Relaxed structures: La3Ni on amorphous HfO2

The learned potential PET-MAD made the oxide and the electrode by melting and quenching. DFT then relaxed the atoms toward forces of 0.1 eV/Å.

A periodic stack of oxide and electrode (Hf42La30Ni10O84), relaxed in r2SCAN:
166
Lattice="10.5 0 0 0 10.5 0 0 0 25.9013" pbc="T T T"
Hf 1.732 0.557 0.007
Hf 5.216 0.364 0.106
Hf 8.555 0.759 0.085
O 8.765 2.822 0.083
Hf 3.719 5.56 0.144
O 10.318 10.127 0.255
O 7.133 9.835 0.617
Hf 6.632 6.761 0.756
O 0.047 7.738 1.114
O 1.104 2.219 1.185
O 4.527 9.503 1.299
O 5.417 5.496 1.528
O 3.114 4.313 1.749
O 0.338 4.687 1.682
O 3.271 6.913 1.803
O 1.889 9.863 1.781
O 5.798 1.247 1.999
O 8.211 6.286 2.05
O 8.782 0.644 2.201
Hf 10.375 9.507 2.295
Hf 10.153 6.367 2.458
O 6.234 7.893 2.536
Hf 6.816 9.9 2.636
Hf 3.401 8.788 2.749
Hf 1.618 3.374 2.79
Hf 4.107 5.491 3.211
O 8.627 8.684 3.186
Hf 4.691 1.637 3.634
O 2.693 1.802 3.627
O 0.754 7.801 3.575
O 0.225 0.279 3.826
O 4.96 3.608 3.811
Hf 7.495 7.092 3.944
O 5.044 10.03 3.854
O 10.437 3.096 4.068
Hf 9.043 1.421 4.158
O 2.353 4.756 4.225
O 9.252 6.005 4.34
O 3.637 7.254 4.347
O 7.417 0.302 4.431
O 2.517 9.673 4.45
O 5.91 5.823 4.484
O 7.864 3.02 4.705
Hf 1.576 0.849 5.237
Hf 9.27 4.369 5.398
Hf 1.584 8.109 5.417
O 6.635 8.119 5.471
O 5.339 1.706 5.587
Hf 6.097 3.807 5.579
Hf 6.07 10.151 5.947
Hf 4.91 7.091 6.003
O 10.055 1.148 6.081
O 2.284 2.469 6.339
Hf 2.361 4.55 6.311
O 4.42 4.864 6.449
O 7.653 4.851 6.505
O 10.308 7.972 6.488
O 4.441 8.972 6.481
O 0.3 4.603 6.622
O 2.391 6.692 6.636
O 1.465 9.875 6.667
Hf 9.777 9.819 7.14
O 7.788 10.102 7.054
La 4.246 2.271 8.009
La 0.33 2.6 8.42
La 0.331 6.467 8.405
La 3.268 9.45 8.468
La 7.255 4.83 8.98
La 4.004 5.738 9.152
La 7.145 0.462 9.259
Ni 2.103 4.173 9.334
Ni 8.69 2.416 10.611
La 10.251 10.285 10.866
La 2.602 1.478 11.245
Ni 5.159 0.197 11.529
La 9.799 4.619 11.553
La 1.528 7.695 11.604
La 8.166 7.779 11.555
La 4.803 8.089 11.64
Ni 5.918 5.601 11.674
Ni 7.637 0.121 11.957
La 6.296 2.758 12.002
La 3.164 4.391 12.26
La 9.349 2.093 13.751
Ni 1.429 1.423 14.041
La 3.442 10.296 14.079
La 10.448 9.404 14.467
La 6.729 9.808 14.543
La 6.494 5.93 14.571
La 9.89 6.115 14.845
La 3.109 6.88 14.759
La 1.558 3.588 15.54
Ni 8.126 4.07 15.705
La 5.386 2.573 16.05
Ni 1.005 8.135 16.489
Ni 4.037 4.651 16.75
Ni 4.912 0.2 16.938
La 8.83 2.154 17.272
La 8.578 8.665 17.534
La 1.88 0.531 17.6
La 1.914 6.053 18.005
La 4.471 8.437 17.97
La 6.628 5.199 18.383
O 6.352 2.7 18.563
O 8.305 0.142 18.985
Hf 4.102 3.088 19.202
Hf 6.293 0.725 19.254
O 7.837 7.297 19.41
O 0.138 5.252 19.48
O 2.38 2.018 19.668
O 5.25 6.702 19.772
O 5.716 9.354 19.809
Hf 0.884 3.412 19.903
O 2.77 4.556 19.884
Hf 9.966 0.246 20.108
O 1.517 10.151 20.172
O 4.701 1.406 20.413
O 8.055 4.681 20.392
Hf 9.285 6.313 20.508
O 5.267 4.185 20.59
O 9.887 2.225 20.659
O 9.979 8.489 20.717
Hf 6.437 7.901 20.977
O 7.11 1.47 21.111
Hf 3.917 5.831 21.086
Hf 3.068 0.626 21.168
Hf 1.515 8.359 21.266
Hf 6.919 3.449 21.512
O 1.044 3.569 21.981
O 2.296 6.655 22.041
O 7.229 9.511 22.033
O 3.15 9.3 22.104
O 10.074 0.242 22.177
O 10.272 5.953 22.239
O 8.076 7.126 22.151
O 4.989 7.302 22.338
O 3.464 4.564 22.744
O 2.786 1.629 22.766
Hf 10.176 2.23 22.792
Hf 9.102 8.977 22.826
Hf 6.815 0.714 23.068
O 5.614 2.555 23.122
O 7.263 4.717 23.08
O 0.616 8.446 23.138
O 8.156 2.378 23.15
Hf 1.478 5.201 23.235
Hf 8.862 5.928 23.777
Hf 3.754 2.965 23.916
O 9.94 4.016 23.888
Hf 3.995 8.298 23.885
O 5.237 9.962 24.117
O 8.411 10.439 24.117
O 9.102 7.828 24.521
O 0.531 1.748 24.631
Hf 6.99 3.578 24.748
O 2.612 6.794 24.688
O 0.258 5.925 24.928
O 2.208 4.086 24.972
O 2.377 9.349 24.962
Hf 0.76 7.917 25.094
O 6.694 1.544 25.194
O 5.026 4.117 25.193
O 5.102 7.161 25.322
O 3.565 1.47 25.545
O 7.66 5.435 25.458
Hf 0.192 3.608 25.758

A periodic stack of oxide and electrode (Hf42La30Ni10O84), relaxed in r2SCAN:
166
Lattice="10.5 0 0 0 10.5 0 0 0 25.706" pbc="T T T"
O 0.458 0.673 0.048
Hf 5.255 3.31 0.214
Hf 6.613 0.441 0.352
O 4.63 1.084 0.39
O 7.25 2.386 0.504
Hf 2.253 7.37 0.686
O 0.955 5.686 0.854
O 3.507 9.025 0.85
O 7.037 7.148 1.526
Hf 5.257 8.227 1.607
O 8.233 10.335 1.557
O 2.304 0.97 1.747
O 3.841 6.687 1.75
O 4.159 2.986 1.937
O 9.887 3.365 1.885
Hf 9.426 8.528 1.892
Hf 0.246 1.373 1.981
O 6.407 4.572 1.96
O 1.027 7.992 2.131
O 5.721 10.128 2.21
Hf 7.746 3.115 2.409
Hf 4.258 4.865 2.532
O 9.285 6.47 2.481
Hf 4.211 1.069 2.69
Hf 0.177 5.002 2.699
O 0.028 10.07 2.815
O 6.333 1.843 3.085
O 2.247 4.567 3.124
Hf 7.284 6.304 3.41
O 8.881 1.601 3.497
Hf 7.408 0.116 3.614
O 5.643 7.758 3.585
O 8.206 8.621 3.572
O 3.418 9.855 3.726
O 0.908 2.062 3.814
O 8.32 4.491 3.873
Hf 1.585 9.01 3.859
O 5.49 5.207 4.213
O 3.76 2.048 4.518
O 0.319 7.511 4.663
O 0.36 4.771 4.832
O 2.821 7.639 4.836
Hf 2.152 3.257 4.884
O 5.787 10.39 4.977
Hf 4.596 8.626 5.145
Hf 10.094 1.377 5.295
O 8.084 6.717 5.275
Hf 9.232 8.474 5.447
O 0.615 9.971 5.419
O 8.524 10.449 5.413
Hf 8.93 4.8 5.859
O 2.965 4.892 5.936
Hf 1.494 6.355 5.909
Hf 5.108 5.061 6.142
Hf 4.724 1.176 6.296
O 9.1 2.829 6.297
O 1.262 2.242 6.389
O 5.113 7.102 6.481
O 7.015 4.775 6.737
O 3.904 9.817 6.736
O 4.758 3.14 6.823
O 1.864 7.546 7.446
La 1.637 10.117 7.635
La 7.732 0.051 7.777
La 7.47 7.017 7.917
La 10.27 2.972 8.556
La 3.112 3.501 8.636
La 3.968 7.542 8.678
La 6.694 3.385 8.806
La 0.194 6.683 9.101
La 4.563 0.425 10.03
Ni 4.658 5.063 10.025
Ni 6.531 9.018 10.071
Ni 8.966 4.964 10.189
Ni 1.905 9.116 10.277
La 9.472 10.06 10.531
Ni 7.297 1.183 10.556
La 6.58 6.375 11.225
La 1.937 4.529 11.603
La 1.896 0.674 11.962
La 3.395 7.844 12.235
La 9.036 3.163 12.432
La 5.28 3.221 12.614
La 6.593 10.029 12.795
La 10.213 7.176 12.978
La 9.872 0.048 14.303
Ni 4.611 5.316 14.34
Ni 7.327 1.611 14.527
Ni 1.433 9.077 14.526
La 7.243 6.184 14.671
Ni 5.21 7.944 14.917
La 2.172 3.307 15.006
Ni 0.094 5.12 14.954
La 3.774 10.314 15.083
La 2.666 6.864 15.451
La 8.949 3.218 16.278
La 7.071 9.806 16.288
La 5.458 2.958 16.36
La 9.899 7.141 16.944
La 0.6 0.11 17.381
La 5.648 6.512 17.865
La 1.236 4.442 18.185
O 9.311 1.884 18.445
O 6.735 10.129 18.667
O 5.325 2.366 18.847
O 1.535 2.166 18.927
Hf 3.431 1.596 18.994
Hf 7.403 1.561 19.166
Hf 8.601 4.995 19.469
O 7.427 6.649 19.623
O 4.956 5.038 19.654
O 10.23 6.634 19.711
O 4.751 7.737 19.708
O 3.639 10.32 19.673
O 0.496 10.389 19.769
O 7.378 3.488 20.061
Hf 5.416 9.64 20.06
O 10.27 3.951 20.223
O 2.146 5.103 20.213
Hf 10.464 1.83 20.26
Hf 0.344 8.597 20.526
Hf 3.728 6.261 20.719
O 8.679 1.07 20.84
Hf 5.392 3.419 20.77
O 6.15 0.985 20.912
O 3.619 2.362 20.975
O 1.898 7.379 21.214
Hf 0.521 5.597 21.364
Hf 7.507 7.185 21.545
O 9.15 8.408 21.586
O 8.841 5.477 21.781
O 6.228 8.837 21.764
O 0.897 2.046 22.059
O 4.06 4.614 22.051
O 6.361 5.753 22.432
Hf 7.504 1.206 22.515
O 0.848 9.342 22.475
O 6.395 2.971 22.574
O 4.114 7.242 22.568
Hf 2.725 2.963 22.716
O 1.438 4.542 22.876
O 8.836 2.645 23.217
Hf 7.768 4.367 23.217
Hf 2.283 8.058 23.223
O 0.309 6.848 23.258
O 9.114 0.115 23.621
O 7.72 7.848 23.611
Hf 9.708 8.683 23.675
Hf 5.545 8.852 23.731
O 6.376 0.274 23.94
Hf 0.089 1.627 23.936
Hf 4.584 5.524 23.867
O 3.661 9.496 23.875
O 2.283 1.448 24.044
O 3.964 3.575 24.361
O 2.623 6.384 24.571
Hf 0.493 5.207 24.664
O 8.907 5.374 24.673
O 6.399 4.772 24.79
O 0.33 3.304 24.915
O 5.393 7.098 24.886
O 1.401 8.767 25.016
Hf 7.461 6.756 25.321
Hf 2.575 0.125 25.541
O 9.209 8.014 25.646
O 6.382 8.989 25.664

A periodic stack of oxide and electrode (Hf42La30Ni10O84), relaxed in r2SCAN:
166
Lattice="10.5 0 0 0 10.5 0 0 0 25.5449" pbc="T T T"
O 1.126 0.496 0.1
O 6.548 0.624 0.13
Hf 0.74 4.085 0.15
Hf 3.069 10.37 0.055
O 9.586 5.327 0.628
O 7.669 2.743 0.865
Hf 6.042 9.287 0.873
O 1.778 5.854 0.958
O 7.072 5.273 1.12
O 9.93 9.012 1.207
O 4.399 5.952 1.255
O 10.273 2.819 1.448
O 2.508 3.552 1.365
O 7.453 7.731 1.388
Hf 10.204 0.722 1.509
O 4.972 2.693 1.456
Hf 1.014 7.748 1.461
O 2.439 9.077 1.602
O 4.477 0.101 1.872
Hf 8.582 4.127 2.017
Hf 6.58 1.56 2.088
O 7.282 10.151 2.405
Hf 3.261 1.842 2.482
Hf 6.098 6.402 2.517
O 5.167 8.234 2.473
O 1.466 0.774 2.557
Hf 3.034 5.224 2.652
Hf 8.678 8.685 2.827
O 2.453 7.182 3.144
O 8.297 2.246 3.202
O 10.339 7.506 3.245
Hf 3.601 9.119 3.393
O 7.031 4.713 3.546
O 9.718 10.355 3.462
O 9.58 4.876 3.604
O 3.735 3.549 3.689
O 4.684 5.868 3.931
O 7.563 7.356 3.946
O 5.931 1.964 4.024
O 3.53 0.544 4.302
O 1.425 2.449 4.359
O 1.693 5.048 4.376
Hf 0.809 0.468 4.526
O 1.68 9.107 4.73
Hf 5.463 3.991 4.819
Hf 1.165 7.034 4.785
Hf 10.496 3.781 5.023
Hf 8.227 5.79 5.02
Hf 7.839 1.895 5.189
O 4.39 8.503 5.194
O 9.87 1.653 5.531
Hf 2.804 3.287 5.649
Hf 4.902 1.164 5.785
O 8.574 3.843 5.802
O 10.118 6.13 5.849
O 6.936 0.231 5.881
O 6.428 5.675 5.99
Hf 4.439 6.72 6.074
O 6.313 2.803 6.309
O 4.062 4.69 6.27
O 2.413 6.974 6.459
O 1.042 3.78 6.807
O 3.139 1.684 6.879
La 2.662 9.417 7.153
La 6.597 9.36 7.673
La 0.31 1.655 7.857
La 6.968 4.347 8.076
La 0.489 5.658 8.193
La 3.933 1.534 9.173
Ni 9.194 3.356 9.45
La 4.255 6.787 9.872
Ni 1.781 0.412 10.124
La 9.467 0.118 10.548
Ni 3.917 9.387 10.534
La 6.945 2.095 10.748
La 0.492 3.054 11.214
Ni 1.741 5.784 11.239
La 8.633 5.708 11.3
La 1.318 8.312 11.265
Ni 6.156 5.169 11.399
La 6.427 8.932 11.668
La 3.69 0.684 12.595
La 3.908 4.186 12.572
Ni 8.275 0.465 13.007
La 3.466 7.806 13.712
La 7.694 2.987 13.842
La 0.759 5.323 14.029
La 0.638 1.033 14.073
La 6.436 6.362 14.058
La 9.003 8.827 14.595
Ni 4.638 2.535 14.803
La 5.739 0.096 15.27
Ni 8.528 5.016 15.317
Ni 4.235 5.413 15.312
Ni 8.651 0.855 15.645
La 2.873 3.466 16.754
La 6.243 3.438 16.938
La 2.06 10.151 16.868
La 9.857 2.902 17.061
La 9.525 6.401 17.195
La 2.665 7.002 17.246
La 5.986 7.387 17.177
La 8.413 10.251 18.298
O 4.476 3.788 18.724
O 0.474 10.185 18.733
O 9.564 4.524 19.049
O 0.942 6.608 19.027
O 1.336 2.674 19.101
O 6.587 5.964 19.169
O 6.314 8.966 19.346
O 6.967 2.442 19.404
O 4.062 7.46 19.358
Hf 1.099 4.686 19.603
O 9.042 8.231 19.597
Hf 4.332 9.438 19.641
Hf 0.562 8.38 19.821
Hf 7.749 4.382 19.877
Hf 4.451 5.564 19.926
Hf 4.811 2.385 20.114
O 3.326 0.821 20.241
Hf 1.066 1.029 20.239
O 9.468 1.029 20.326
Hf 7.311 7.577 20.5
O 2.791 4.956 20.914
O 5.677 4.175 20.984
O 1.651 9.528 21.075
Hf 7.745 1.542 21.188
O 8.304 5.912 21.23
O 5.763 1.104 21.401
O 0.361 4.425 21.507
O 5.647 6.655 21.623
O 7.934 3.376 21.776
O 0.427 7.303 21.761
O 4.545 9.359 21.798
O 3.704 2.692 21.992
O 1.157 1.888 22.083
O 7.35 8.655 22.189
Hf 3.892 0.714 22.431
Hf 2.059 3.862 22.6
Hf 9.838 5.796 22.677
Hf 6.39 4.739 22.854
O 7.973 0.707 22.99
Hf 1.619 8.471 22.959
O 3.397 7.36 23.149
Hf 5.421 8.048 23.127
O 10.453 9.784 23.165
O 2.439 10.265 23.556
O 8.166 5.069 23.755
Hf 8.597 9.37 23.757
Hf 0.413 1.194 23.9
O 0.848 5.124 23.883
O 9.275 7.4 24.015
O 6.03 3.209 24.078
O 3.474 4.717 24.181
O 5.893 6.259 24.216
O 9.708 2.759 24.313
O 4.33 1.115 24.36
O 1.898 2.719 24.427
Hf 7.739 2.025 24.588
O 6.958 8.534 24.683
O 1.643 7.851 24.956
Hf 3.36 6.551 25.056
O 9.132 0.445 25.194
Hf 4.013 2.907 25.249
Hf 7.822 6.475 25.212
O 4.451 8.635 25.161

A periodic stack of oxide and electrode (Hf42La30Ni10O84), relaxed in r2SCAN:
166
Lattice="10.5 0 0 0 10.5 0 0 0 25.4723" pbc="T T T"
O 9.534 0.713 0.086
O 8.877 8.869 0.122
O 4.774 0.59 0.162
Hf 3.225 2.003 0.382
Hf 3.568 7.479 0.56
Hf 7.41 7.54 0.622
O 1.348 1.281 0.908
O 9.38 6.432 0.858
O 7.227 0.463 1.099
O 4.358 5.652 1.136
O 9.154 3.242 1.228
O 1.808 6.517 1.248
O 5.444 8.184 1.153
O 3.112 9.223 1.482
O 0.48 9.532 1.667
O 7.107 5.799 1.813
O 2.928 3.378 1.895
Hf 5.249 10.128 1.872
O 5.794 3.506 1.972
Hf 9.026 9.989 1.969
Hf 7.505 2.344 2.11
O 3.622 1.041 2.361
Hf 9.197 5.138 2.414
O 7.567 8.654 2.451
Hf 2.575 5.221 2.702
Hf 1.942 10.445 2.735
O 0.526 4.452 2.942
O 8.749 1.108 3.214
Hf 5.577 5.429 3.188
O 3.969 6.722 3.2
O 5.975 1.228 3.293
Hf 4.288 2.799 3.442
O 8.072 3.841 3.619
O 4.802 9.391 3.741
O 9.381 6.675 3.76
O 9.584 9.316 3.913
O 1.264 1.306 4.101
Hf 7.799 7.87 4.322
O 2.047 9.184 4.413
O 1.758 6.671 4.457
Hf 0.676 3.176 4.564
O 2.636 4.047 4.57
O 5.655 3.951 4.721
O 6.109 6.922 4.659
Hf 3.678 7.895 4.75
Hf 0.269 7.985 5.009
Hf 5.556 0.211 5.128
Hf 8.986 0.418 5.205
O 4.09 1.625 5.268
O 7.329 9.606 5.286
O 9.558 2.345 5.585
Hf 7.626 3.502 5.708
O 7.128 1.499 5.846
O 10.465 4.737 5.793
O 8.896 7.631 6.098
Hf 1.895 5.493 6.244
O 3.823 6.403 6.189
O 0.025 9.902 6.18
O 4.449 9.266 6.257
La 2.277 0.351 6.394
O 7.444 5.334 6.686
La 4.316 3.699 6.777
O 0.798 7.165 6.876
Hf 9.398 5.919 7.166
La 5.874 7.241 7.288
La 0.066 2.961 8.037
La 6.926 1.08 8.352
La 9.93 9.2 8.431
La 7.135 4.275 9.246
Ni 1.36 0.514 9.282
La 1.316 6.228 9.515
La 4.103 9.853 9.837
Ni 9.417 1.309 9.858
La 2.985 2.594 10.05
Ni 6.483 8.489 10.144
La 8.771 7.042 10.684
Ni 1.631 8.603 10.659
Ni 5.247 2.123 11.119
La 4.553 6.507 11.058
La 7.406 0.653 11.615
La 10.171 3.567 12.028
La 0.458 10.469 12.043
La 6.608 3.953 12.978
La 1.107 7.125 13.195
La 3.282 3.369 13.421
La 7.449 8.183 13.54
La 4.117 10.361 13.52
Ni 8.736 2.359 13.845
Ni 10.074 8.823 14.772
La 4.684 6.331 14.868
La 0.248 1.195 15.435
Ni 4.627 3.226 15.544
La 7.111 1.12 15.558
La 8.933 5.05 15.573
Ni 5.119 9.297 15.621
Ni 0.191 6.736 16.179
La 2 8.542 16.801
La 2.009 4.559 16.98
La 8.806 8.664 17.028
La 3.604 1.038 17.28
O 9.051 1.042 17.68
La 5.575 7.89 17.685
La 5.659 4.199 17.777
O 0.257 8.979 18.638
Hf 0.159 0.502 18.9
O 5.868 2.03 19.112
O 7.785 4.039 19.059
O 1.607 5.471 19.143
O 3.595 7.94 19.15
Hf 7.93 2.037 19.276
O 3.779 3.9 19.404
Hf 0.139 7.004 19.412
O 5.723 5.922 19.617
O 6.071 9.225 19.621
O 3.569 0.463 19.698
O 8.555 7.546 19.652
O 8.719 0.043 20.035
Hf 3.599 5.986 19.954
O 9.974 2.397 20.055
Hf 7.662 5.699 20.293
Hf 4.329 2.268 20.488
Hf 1.018 3.847 20.457
O 9.852 5.376 20.572
Hf 4.212 9.234 20.598
O 1.354 7.513 20.812
O 0.72 0.353 20.903
Hf 7.562 9.02 20.924
O 7.612 1.925 21.305
O 2.374 2.613 21.489
O 2.497 5.202 21.603
O 4.131 7.152 21.621
Hf 9.513 1.137 21.809
O 7.236 7.159 21.783
O 5.033 3.343 22.045
O 7.748 4.59 22.029
O 5.694 9.188 22.113
O 2.742 9.28 22.106
O 4.214 0.856 22.157
Hf 2.129 0.702 22.306
Hf 2.14 7.312 22.611
O 8.545 9.982 22.589
Hf 9.694 4.763 22.674
Hf 6.81 2.913 22.928
O 0.118 6.54 23.065
Hf 5.717 7.215 23.148
O 9.17 2.614 23.338
Hf 3.214 4.182 23.309
O 0.39 0.707 23.453
O 4.897 5.397 23.628
O 6.453 1.004 23.658
Hf 4.774 10.216 23.767
O 2.42 5.855 24.206
O 4.096 8.155 24.166
O 2.733 0.286 24.317
O 1.898 2.924 24.421
O 1.361 8.259 24.534
O 6.568 8.896 24.451
Hf 7.896 10.382 24.493
O 10.346 4.558 24.634
O 6.864 6.309 24.645
O 4.372 3.291 24.815
O 7.097 3.403 24.84
Hf 10.386 2.599 25.098
Hf 0.513 6.426 25.127
Hf 0.92 10.118 25.154
Hf 5.766 4.703 25.463

A periodic stack of oxide and electrode (Hf42La30Ni10O84), relaxed in r2SCAN:
166
Lattice="10.5 0 0 0 10.5 0 0 0 25.58" pbc="T T T"
O 4.326 3.588 0.023
Hf 6.476 4.069 0.072
Hf 4.898 10.197 0.182
Hf 1.318 1.512 0.295
Hf 8.102 1.129 0.458
Hf 2.6 4.589 0.616
O 8.208 5.195 0.624
Hf 0.377 8.548 0.66
O 9.912 2.073 0.994
O 9.204 9.83 1.042
O 6.563 2.395 1.186
O 0.465 4.884 1.156
O 1.448 10.234 1.289
O 6.676 10.402 1.546
O 7.369 7.476 1.685
O 1.908 7.758 1.734
O 1.942 2.691 1.919
O 5.978 4.9 1.964
O 4.233 9.713 1.992
O 2.798 5.446 2.336
O 10.075 7.667 2.368
Hf 10.271 3.472 2.618
Hf 7.743 5.677 2.72
Hf 8.487 8.864 2.71
O 4.429 1.742 2.835
O 8.165 3.426 2.93
Hf 5.898 3.187 3.048
Hf 2.545 9.292 2.958
Hf 1.119 6.313 3.135
Hf 5.58 0.059 3.35
O 9.665 5.313 3.386
Hf 2.773 2.6 3.833
O 1.976 0.529 3.86
O 1.314 4.119 3.984
O 9.964 2.067 4.062
O 7.174 9.595 4.106
O 6.619 1.657 4.221
O 8.029 7.176 4.171
O 9.781 9.691 4.221
O 1.854 7.918 4.346
O 4.434 3.697 4.447
O 4.273 9.384 4.435
O 6.985 4.694 4.627
Hf 8.185 2.712 5.029
Hf 0.43 0.698 5.15
O 0.503 6.13 5.395
Hf 8.911 5.988 5.55
O 1.771 2.272 5.676
Hf 8.385 9.463 5.765
O 9.484 4.014 5.995
O 8.755 0.934 6.122
Hf 5.367 4.52 6.185
Hf 4.66 8.513 6.2
Hf 1.13 4.274 6.272
Hf 1.012 7.891 6.358
O 9.289 7.791 6.524
O 6.873 3.028 6.625
O 3.171 4.479 6.611
O 5.189 6.532 6.576
O 6.571 9.148 6.64
O 0.54 9.878 6.697
O 2.879 8.147 7.05
La 6.196 0.959 7.613
La 2.998 2.202 7.887
La 7.127 7.293 8.302
La 8.652 3.773 8.43
La 3.287 6.039 8.442
Ni 0.754 3.174 8.838
La 10.147 0.153 8.953
La 3.294 9.391 9.368
La 10.393 6.51 9.838
Ni 4.4 1.357 10.15
Ni 1.693 1.086 10.431
La 5.629 3.818 10.641
Ni 9.824 2.138 10.7
Ni 7.85 5.872 10.711
Ni 8.707 8.4 10.853
La 7.034 0.228 11.128
La 1.742 3.848 11.454
Ni 3.419 5.837 11.537
La 5.538 7.264 11.667
La 1.716 8.392 12.108
La 8.681 3.653 12.492
La 3.471 0.736 12.618
La 9.892 0.123 12.832
La 8.89 7.115 13.28
La 4.311 4.19 14.071
La 2.022 6.327 14.454
La 5.555 8.492 14.928
La 6.616 1.679 15.094
La 0.866 2.643 15.081
Ni 0.131 8.19 15.139
Ni 3.952 1.006 15.222
La 6.338 5.719 15.843
La 1.94 9.842 16.087
La 8.668 9.482 16.891
Ni 1.677 4.223 17.24
La 9.763 5.906 17.154
La 3.771 2.792 17.298
La 5.051 9.716 17.623
O 7.265 5.545 18.114
La 3.211 6.554 18.096
O 0.947 6.687 18.794
O 9.064 7.64 18.8
La 10.309 1.929 18.884
O 7.114 9.504 18.897
O 9.644 10.181 19.025
Hf 7.086 7.357 19.222
O 9.503 4.308 19.417
O 5.026 7.426 19.41
O 3.491 1.907 19.545
O 7.56 2.015 19.461
Hf 7.437 4.101 19.593
Hf 0.363 8.476 19.674
Hf 2.571 0.117 19.847
O 5.365 3.664 19.82
Hf 0.774 5.053 20.017
Hf 5.664 1.506 20.157
O 4.658 10.145 20.199
O 2.474 8.566 20.268
Hf 8.289 10.067 20.517
O 2.824 5.498 20.736
O 7.255 5.924 20.683
Hf 3.506 3.543 20.795
O 1.325 3.268 20.941
Hf 4.376 8.292 21.118
O 6.86 8.699 21.293
O 9.724 8.785 21.389
O 9.426 1.177 21.502
O 0.52 6.469 21.519
O 7.569 3.668 21.631
O 6.961 0.745 21.751
O 4.635 2.118 21.849
O 2.396 0.357 21.956
Hf 0.741 1.661 22.133
O 5.134 6.611 22.353
Hf 6.781 5.346 22.568
O 3.191 3.928 22.838
Hf 2.261 5.798 22.763
O 2.906 7.742 22.752
Hf 8.168 2.222 22.897
O 4.74 9.309 22.93
Hf 9.933 7.414 23.101
O 9.992 3.069 23.162
Hf 6.735 9.717 23.166
O 8.502 5.71 23.531
O 6.067 3.641 23.618
O 8.097 8.249 23.579
Hf 2.396 9.773 23.656
Hf 4.38 2.466 23.83
O 0.587 5.687 23.831
O 0.887 0.727 24.029
O 8.21 0.476 24.148
O 0.783 8.624 24.094
Hf 4.52 7.372 24.195
O 5.767 0.94 24.38
O 3.151 5.976 24.728
O 6.083 6.017 24.697
O 3.272 0.94 24.928
O 8.17 3.01 24.871
Hf 9.962 4.384 24.853
O 1.386 3.359 24.977
O 6.073 8.655 25.027
O 3.478 8.858 25.155
Hf 7.697 7.149 25.303
O 9.685 7.2 25.288
